Relaxed point defects in Zr3N4 (Pnma)

Each is one defect in a periodic cell, named by the atoms that it adds and removes. Nearby atoms may have rearranged, and its site needn't be the most stable one. Unless it was free, the lattice is the bulk crystal's, which may come from another functional.

Pb in place of one Zr atom (N48PbZr35), relaxed in r2SCAN:
84
Lattice="9.7969 0 0 0 9.8461 0 0 0 10.8171" pbc="T T T"
N 8.339 0.822 0.198
N 8.378 4.115 0.18
N 8.378 7.375 0.184
N 5.895 2.463 0.289
N 5.909 5.745 0.311
N 5.896 9.024 0.289
Zr 3.852 2.463 1.01
Zr 3.86 5.744 0.999
Zr 3.856 9.023 1.011
Zr 0.678 4.097 1.335
Zr 0.674 7.385 1.336
Pb 0.652 0.818 1.414
Zr 7.485 2.467 1.636
Zr 7.559 5.734 1.562
Zr 7.488 9.006 1.632
N 2.651 0.815 2.332
N 2.575 4.078 2.326
N 2.574 7.406 2.323
N 9.766 5.741 2.413
N 9.634 2.559 2.458
N 9.637 8.924 2.462
N 4.897 2.464 2.952
N 4.82 5.743 2.98
N 4.897 9.026 2.952
N 7.485 0.82 3.104
N 7.47 4.129 3.09
N 7.469 7.356 3.089
Zr 2.629 5.745 3.783
Zr 2.69 2.477 3.864
Zr 2.685 9.003 3.864
Zr 5.593 0.823 4.074
Zr 5.589 4.119 4.065
Zr 5.587 7.373 4.063
Zr 8.734 2.463 4.42
Zr 8.763 5.744 4.374
Zr 8.73 9.028 4.42
N 1.015 2.451 5.088
N 1.019 5.744 5.092
N 1.013 9.035 5.089
N 3.532 0.82 5.207
N 3.504 4.088 5.202
N 3.507 7.398 5.204
N 6.324 2.463 5.614
N 6.298 5.743 5.608
N 6.324 9.024 5.61
N 8.796 0.824 5.743
N 8.795 4.117 5.703
N 8.795 7.375 5.701
Zr 1.046 0.82 6.425
Zr 1.053 4.1 6.413
Zr 1.054 7.385 6.415
Zr 4.24 2.462 6.778
Zr 4.226 5.741 6.759
Zr 4.239 9.025 6.779
Zr 7.172 0.824 7.021
Zr 7.181 4.113 7.007
Zr 7.182 7.388 7.008
N 2.326 2.457 7.713
N 2.317 5.742 7.705
N 2.327 9.029 7.713
N 4.95 0.821 7.861
N 4.953 4.108 7.852
N 4.954 7.378 7.85
N 0.059 0.822 8.4
N 0.033 4.096 8.353
N 0.032 7.393 8.351
N 7.218 2.467 8.495
N 7.217 5.746 8.491
N 7.219 9.024 8.494
Zr 2.246 0.831 9.22
Zr 2.265 4.112 9.225
Zr 2.266 7.393 9.223
Zr 9.127 5.747 9.45
Zr 9.109 2.471 9.479
Zr 9.111 9.022 9.481
Zr 5.937 0.818 9.813
Zr 5.955 4.105 9.806
Zr 5.953 7.379 9.805
N 3.873 0.819 10.517
N 3.898 4.111 10.508
N 3.897 7.374 10.506
N 1.423 2.521 10.562
N 1.405 5.741 10.592
N 1.417 8.96 10.557

Pb in place of one Zr atom (N48PbZr35, charge +2), loosely relaxed in r2SCAN:
84
Lattice="9.7969 0 0 0 9.8461 0 0 0 10.8171" pbc="T T T"
N 8.393 4.123 0.221
N 8.541 7.219 0.17
N 5.849 8.967 0.245
N 7.959 1.032 0.317
N 5.849 2.516 0.289
N 5.947 5.737 0.36
N 8.86 0.032 0.571
Zr 3.862 2.469 1.043
Zr 3.921 5.709 1.013
Zr 3.824 8.986 0.997
Zr 0.817 7.195 1.088
Zr 0.671 4.025 1.381
Zr 7.678 5.776 1.497
Pb 0.799 0.825 1.583
Zr 7.332 2.57 1.748
Zr 7.18 9.065 1.774
N 2.539 7.5 2.346
N 2.762 0.826 2.411
N 2.594 4.027 2.364
N 9.549 2.537 2.475
N 0.099 5.75 2.466
N 5.071 2.472 2.918
N 5.055 9.042 2.896
N 4.775 5.771 3.03
N 7.599 7.465 3.14
N 7.591 0.765 3.235
N 7.498 4.243 3.16
Zr 2.552 5.766 3.718
Zr 2.756 9.015 3.93
Zr 2.732 2.514 3.954
Zr 5.641 0.874 4.147
Zr 5.611 4.16 4.098
Zr 5.579 7.357 4.089
Zr 8.792 5.745 4.374
Zr 8.745 2.447 4.474
Zr 8.546 9.031 4.626
N 0.929 9.046 4.91
N 1.031 2.424 5.1
N 1.047 5.745 5.128
N 3.612 0.821 5.225
N 3.521 4.069 5.232
N 3.55 7.436 5.192
N 6.34 2.468 5.638
N 6.278 5.749 5.625
N 8.819 4.123 5.734
N 6.392 9 5.658
N 8.794 7.341 5.79
N 8.806 0.838 5.855
Zr 1.064 4.086 6.435
Zr 1.051 7.401 6.373
Zr 1.052 0.804 6.458
Zr 4.208 5.69 6.746
Zr 4.261 2.436 6.834
Zr 4.262 9.017 6.8
Zr 7.191 4.061 7.016
Zr 7.15 7.332 7.023
Zr 7.2 0.789 7.152
N 2.312 9.041 7.643
N 2.326 2.403 7.736
N 2.321 5.661 7.704
N 4.998 0.793 7.884
N 4.952 4.1 7.867
N 4.838 7.351 7.909
N 0.135 7.308 8.339
N 0.06 4.021 8.389
N 0.039 0.792 8.469
N 7.213 2.469 8.536
N 7.213 5.717 8.502
N 7.235 8.948 8.535
Zr 2.421 7.369 9.097
Zr 2.286 4.055 9.217
Zr 2.198 0.784 9.301
Zr 9.132 5.698 9.417
Zr 9.181 8.893 9.429
Zr 9.097 2.477 9.53
Zr 5.952 4.119 9.809
Zr 5.929 7.34 9.795
Zr 5.907 0.833 9.876
N 3.883 4.111 10.515
N 3.911 7.308 10.534
N 1.542 8.843 10.514
N 3.855 0.821 10.556
N 1.389 2.453 10.649
N 1.438 5.708 10.627

Pb in place of one Zr atom (N48PbZr35, charge +4), loosely relaxed in r2SCAN:
84
Lattice="9.7969 0 0 0 9.8461 0 0 0 10.8171" pbc="T T T"
N 8.074 1.073 0.016
N 8.396 4.13 0.193
N 8.559 7.269 0.17
N 5.852 9.017 0.234
N 5.929 2.439 0.319
N 5.962 5.753 0.374
N 8.574 0.171 0.632
Zr 3.934 5.709 1.024
Zr 3.822 8.998 0.997
Zr 3.905 2.449 1.071
Zr 0.839 7.187 1.095
Zr 0.699 4.017 1.357
Zr 7.708 5.789 1.499
Pb 0.803 0.808 1.62
Zr 7.38 2.633 1.824
Zr 6.981 8.946 1.93
N 2.556 7.492 2.342
N 2.814 0.818 2.42
N 2.608 4.011 2.358
N 0.088 5.746 2.448
N 9.534 2.569 2.475
N 5.072 2.463 2.948
N 5.067 8.997 2.912
N 4.769 5.756 3.044
N 7.471 4.234 3.133
N 7.569 0.727 3.154
N 7.57 7.397 3.174
Zr 2.569 5.748 3.713
Zr 2.749 2.495 3.946
Zr 2.764 9.008 3.924
Zr 5.58 4.143 4.113
Zr 5.632 0.879 4.204
Zr 5.548 7.296 4.176
Zr 8.804 5.735 4.371
Zr 8.781 2.447 4.491
Zr 8.567 9.009 4.632
N 0.94 9.035 4.909
N 1.046 2.413 5.098
N 1.052 5.741 5.11
N 3.622 0.806 5.22
N 3.512 4.061 5.247
N 3.546 7.425 5.207
N 6.341 2.466 5.635
N 6.261 5.735 5.649
N 8.821 4.115 5.724
N 6.405 9 5.671
N 8.808 0.828 5.828
N 8.802 7.327 5.781
Zr 1.099 4.093 6.406
Zr 1.075 7.39 6.355
Zr 1.06 0.792 6.453
Zr 4.248 2.448 6.835
Zr 4.221 5.695 6.785
Zr 4.257 9.017 6.807
Zr 7.18 4.085 6.999
Zr 7.174 7.345 7.048
Zr 7.227 0.803 7.162
N 2.3 9.041 7.648
N 2.318 2.403 7.739
N 2.324 5.694 7.713
N 5.005 0.801 7.848
N 4.903 4.092 7.93
N 4.843 7.363 7.925
N 0.106 4.095 8.34
N 0.094 7.314 8.301
N -0.001 0.792 8.45
N 7.22 2.507 8.521
N 7.21 5.718 8.515
N 7.228 8.954 8.549
Zr 2.416 7.376 9.103
Zr 2.365 4.075 9.204
Zr 2.156 0.805 9.312
Zr 9.168 2.561 9.411
Zr 9.129 5.703 9.424
Zr 9.202 8.832 9.398
Zr 5.823 0.826 9.8
Zr 6.002 4.1 9.839
Zr 5.925 7.353 9.805
N 3.826 0.828 10.541
N 3.899 7.327 10.543
N 1.453 8.873 10.517
N 1.362 2.453 10.624
N 3.929 4.078 10.558
N 1.461 5.706 10.619

Pb in place of one Zr atom (N48PbZr35, charge -2), loosely relaxed in r2SCAN:
84
Lattice="9.7969 0 0 0 9.8461 0 0 0 10.8171" pbc="T T T"
N 8.375 0.83 0.191
N 8.369 4.131 0.207
N 8.362 7.373 0.204
N 5.938 2.522 0.339
N 5.881 5.753 0.291
N 5.937 8.987 0.333
Zr 3.839 5.752 0.985
Zr 3.911 2.495 1.074
Zr 3.911 9.012 1.075
Zr 0.688 0.805 1.321
Zr 0.663 4.088 1.36
Zr 0.669 7.379 1.357
Zr 7.557 2.453 1.609
Zr 7.501 5.73 1.602
Zr 7.554 9.004 1.605
N 2.576 4.104 2.334
N 2.577 7.381 2.336
N 2.555 0.817 2.359
N 9.724 2.444 2.43
N 9.69 5.746 2.431
N 9.721 9.045 2.428
N 4.893 5.746 2.932
N 4.848 2.451 3.024
N 4.852 9.037 3.021
N 7.461 0.82 3.085
N 7.473 4.093 3.089
N 7.474 7.392 3.091
Zr 2.649 2.447 3.834
Zr 2.667 5.733 3.828
Zr 2.653 9.021 3.839
Zr 5.619 0.82 4.129
Zr 5.585 4.109 4.081
Zr 5.586 7.378 4.081
Zr 8.75 2.472 4.392
Zr 8.748 5.748 4.388
Zr 8.753 9.022 4.393
N 1.002 2.452 5.089
N 1.01 5.747 5.059
N 1.002 9.042 5.085
N 3.508 0.823 5.24
N 3.537 4.129 5.18
N 3.531 7.363 5.18
N 6.327 2.477 5.627
N 6.318 5.748 5.601
N 6.324 9.018 5.628
N 8.785 0.824 5.659
N 8.786 4.107 5.699
N 8.79 7.389 5.7
Zr 1.031 0.822 6.437
Zr 1.055 4.116 6.419
Zr 1.061 7.378 6.422
Zr 4.24 2.48 6.779
Zr 4.205 5.749 6.766
Zr 4.244 9.022 6.784
Zr 7.176 4.116 7.01
Zr 7.178 7.392 7.013
Zr 7.292 0.834 7.105
N 2.308 2.714 7.569
N 2.302 8.788 7.563
N 2.294 5.752 7.715
N 4.985 4.132 7.829
N 4.985 7.368 7.83
N 4.945 0.827 7.909
N 9.53 0.831 8.215
N 9.785 4.131 8.36
N 9.784 7.374 8.363
N 7.179 2.506 8.535
N 7.201 5.752 8.507
N 7.181 9 8.533
Pb 2.385 0.83 9.191
Zr 2.194 4.113 9.24
Zr 2.196 7.392 9.24
Zr 9.111 2.483 9.469
Zr 9.075 5.752 9.493
Zr 9.11 9.025 9.467
Zr 5.937 4.114 9.794
Zr 5.94 7.387 9.795
Zr 5.966 0.83 9.875
N 3.874 4.096 10.495
N 3.874 7.408 10.494
N 1.382 5.76 10.622
N 4.017 0.829 10.72
N 1.27 2.602 10.655
N 1.269 8.912 10.664

Pb in place of one Zr atom (N48PbZr35, charge -1, atomic moments summing to 0.8 μB), loosely relaxed in r2SCAN:
84
Lattice="9.7969 0 0 0 9.8461 0 0 0 10.8171" pbc="T T T"
N 8.376 0.83 0.192
N 8.369 4.122 0.204
N 8.361 7.382 0.203
N 5.918 2.493 0.325
N 5.886 5.75 0.298
N 5.918 9.011 0.324
Zr 3.84 5.749 1.004
Zr 3.883 2.487 1.053
Zr 3.882 9.017 1.051
Zr 0.678 0.814 1.338
Zr 0.661 4.093 1.367
Zr 0.667 7.385 1.364
Zr 7.539 2.454 1.606
Zr 7.502 5.734 1.608
Zr 7.539 9.013 1.603
N 2.565 0.821 2.339
N 2.578 4.105 2.333
N 2.576 7.384 2.335
N 9.721 2.449 2.434
N 9.708 5.746 2.444
N 9.72 9.041 2.432
N 4.881 5.747 2.945
N 4.851 2.457 2.997
N 4.852 9.036 2.996
N 7.463 0.822 3.08
N 7.473 4.099 3.092
N 7.474 7.39 3.092
Zr 2.654 2.452 3.834
Zr 2.654 5.74 3.83
Zr 2.657 9.026 3.837
Zr 5.609 0.825 4.106
Zr 5.581 4.109 4.074
Zr 5.583 7.386 4.074
Zr 8.749 2.473 4.39
Zr 8.751 5.748 4.399
Zr 8.752 9.023 4.389
N 1.005 2.46 5.089
N 1.013 5.746 5.092
N 1.005 9.035 5.088
N 3.516 0.825 5.222
N 3.526 4.121 5.193
N 3.523 7.373 5.195
N 6.322 2.475 5.619
N 6.318 5.748 5.607
N 6.319 9.018 5.619
N 8.787 0.825 5.659
N 8.791 4.107 5.709
N 8.793 7.391 5.709
Zr 1.034 0.824 6.421
Zr 1.046 4.104 6.428
Zr 1.052 7.39 6.427
Zr 4.26 2.47 6.773
Zr 4.209 5.747 6.768
Zr 4.267 9.027 6.776
Zr 7.169 4.119 7.007
Zr 7.171 7.388 7.008
Zr 7.282 0.833 7.086
N 2.307 2.612 7.61
N 2.307 8.883 7.608
N 2.308 5.749 7.735
N 4.977 4.123 7.838
N 4.976 7.373 7.841
N 4.978 0.826 7.876
N 9.585 0.829 8.236
N 0.011 4.125 8.374
N 0.011 7.378 8.374
N 7.191 2.498 8.526
N 7.205 5.752 8.505
N 7.193 9.004 8.524
Pb 2.313 0.827 9.202
Zr 2.208 4.117 9.251
Zr 2.211 7.384 9.251
Zr 9.101 2.481 9.475
Zr 9.081 5.751 9.492
Zr 9.101 9.022 9.471
Zr 5.964 0.826 9.84
Zr 5.937 4.109 9.802
Zr 5.941 7.388 9.804
N 3.875 4.098 10.505
N 3.876 7.4 10.507
N 3.966 0.828 10.618
N 1.393 5.752 10.622
N 1.299 2.571 10.661
N 1.303 8.93 10.666

Pb in place of one Zr atom (N48PbZr35, charge +1, atomic moments summing to 0.7 μB), loosely relaxed in r2SCAN:
84
Lattice="9.7969 0 0 0 9.8461 0 0 0 10.8171" pbc="T T T"
N 8.405 4.142 0.219
N 8.536 7.269 0.203
N 5.852 9.003 0.249
N 7.874 1.14 0.251
N 5.809 2.557 0.293
N 8.803 0.176 0.43
N 5.956 5.767 0.361
Zr 3.819 2.48 1.039
Zr 3.931 5.739 1.017
Zr 3.818 9.021 1.015
Zr 0.826 7.193 1.106
Zr 0.678 3.943 1.373
Zr 7.696 5.774 1.497
Zr 7.252 9.038 1.707
Zr 7.29 2.574 1.758
Pb 0.554 0.475 2.042
N 2.572 7.469 2.336
N 2.745 0.838 2.403
N 2.602 4.018 2.353
N 0.101 5.721 2.446
N 9.557 2.483 2.471
N 5.089 2.472 2.912
N 5.052 9.028 2.9
N 4.788 5.762 3.033
N 7.494 4.237 3.15
N 7.595 7.451 3.13
N 7.569 0.76 3.201
Zr 2.577 5.742 3.715
Zr 2.736 2.47 3.928
Zr 2.785 9.015 3.93
Zr 5.648 0.856 4.136
Zr 5.61 4.156 4.113
Zr 5.607 7.355 4.08
Zr 8.804 5.736 4.36
Zr 8.744 2.447 4.467
Zr 8.587 9.02 4.6
N 0.976 9.034 4.967
N 1.04 2.417 5.092
N 1.057 5.732 5.107
N 3.618 0.81 5.23
N 3.534 4.056 5.224
N 3.563 7.428 5.2
N 6.363 2.469 5.63
N 6.296 5.747 5.632
N 6.416 8.992 5.644
N 8.826 4.119 5.718
N 8.816 0.828 5.827
N 8.809 7.334 5.767
Zr 1.069 4.083 6.429
Zr 1.076 7.377 6.377
Zr 1.073 0.799 6.484
Zr 4.213 5.694 6.739
Zr 4.26 2.432 6.828
Zr 4.267 9.026 6.81
Zr 7.212 4.065 7.024
Zr 7.173 7.333 7.018
Zr 7.228 0.795 7.161
N 2.328 2.397 7.727
N 2.321 5.688 7.682
N 2.325 9.04 7.662
N 5.044 0.798 7.857
N 4.953 4.097 7.865
N 4.853 7.351 7.907
N 0.116 7.295 8.317
N 0.013 0.794 8.447
N 0.018 4.031 8.361
N 7.217 2.482 8.539
N 7.211 5.728 8.514
N 7.25 8.944 8.536
Zr 2.412 7.38 9.118
Zr 2.281 4.064 9.227
Zr 2.113 0.812 9.391
Zr 9.142 5.682 9.423
Zr 9.203 8.867 9.428
Zr 9.107 2.467 9.563
Zr 5.939 4.144 9.805
Zr 5.931 7.37 9.792
Zr 5.882 0.876 9.872
N 3.84 0.837 10.542
N 3.882 4.152 10.514
N 3.918 7.345 10.538
N 1.506 8.84 10.51
N 1.406 2.542 10.567
N 1.435 5.722 10.61

Pb in place of one Zr atom (N48PbZr35, charge +3, atomic moments summing to 0.7 μB), loosely relaxed in r2SCAN:
84
Lattice="9.7969 0 0 0 9.8461 0 0 0 10.8171" pbc="T T T"
N 8.028 1.087 0.213
N 8.392 4.123 0.208
N 8.56 7.224 0.167
N 5.861 9.011 0.235
N 5.863 2.494 0.308
N 5.953 5.759 0.372
N 8.745 0.068 0.543
Zr 3.928 5.722 1.021
Zr 3.831 9.004 0.996
Zr 3.869 2.468 1.051
Zr 0.83 7.192 1.092
Zr 0.684 4.007 1.371
Zr 7.701 5.774 1.493
Pb 0.785 0.789 1.625
Zr 7.339 2.602 1.779
Zr 7.067 8.994 1.878
N 2.552 7.498 2.348
N 2.774 0.822 2.411
N 2.596 4.016 2.364
N 9.539 2.531 2.469
N 0.092 5.741 2.453
N 5.077 2.465 2.934
N 5.083 9.016 2.897
N 4.769 5.763 3.047
N 7.487 4.231 3.148
N 7.573 0.748 3.179
N 7.584 7.432 3.153
Zr 2.56 5.752 3.717
Zr 2.759 9.009 3.929
Zr 2.738 2.504 3.951
Zr 5.598 4.148 4.111
Zr 5.557 7.323 4.146
Zr 5.638 0.882 4.182
Zr 8.798 5.739 4.37
Zr 8.763 2.446 4.481
Zr 8.556 9.02 4.634
N 0.936 9.04 4.906
N 1.038 2.418 5.096
N 1.049 5.741 5.119
N 3.619 0.813 5.222
N 3.517 4.063 5.243
N 3.549 7.432 5.201
N 6.343 2.464 5.636
N 6.271 5.741 5.634
N 8.819 4.119 5.725
N 6.406 9.001 5.669
N 8.807 0.833 5.836
N 8.797 7.335 5.781
Zr 1.08 4.086 6.42
Zr 1.063 7.394 6.363
Zr 1.058 0.8 6.456
Zr 4.254 2.443 6.839
Zr 4.215 5.691 6.768
Zr 4.26 9.018 6.802
Zr 7.19 4.071 7.016
Zr 7.163 7.336 7.036
Zr 7.218 0.793 7.16
N 2.31 9.039 7.646
N 2.323 2.406 7.739
N 2.321 5.675 7.706
N 5.005 0.797 7.867
N 4.936 4.096 7.894
N 4.838 7.357 7.919
N 0.117 7.306 8.315
N 0.018 0.794 8.447
N 0.072 4.047 8.361
N 7.214 2.483 8.535
N 7.212 5.718 8.505
N 7.236 8.948 8.539
Zr 2.424 7.372 9.096
Zr 2.319 4.07 9.216
Zr 2.174 0.796 9.307
Zr 9.132 5.703 9.415
Zr 9.195 8.868 9.404
Zr 9.132 2.518 9.472
Zr 5.87 0.848 9.837
Zr 5.973 4.119 9.83
Zr 5.93 7.357 9.8
N 3.841 0.83 10.542
N 3.898 4.114 10.533
N 3.907 7.331 10.54
N 1.491 8.861 10.511
N 1.373 2.45 10.641
N 1.446 5.71 10.623
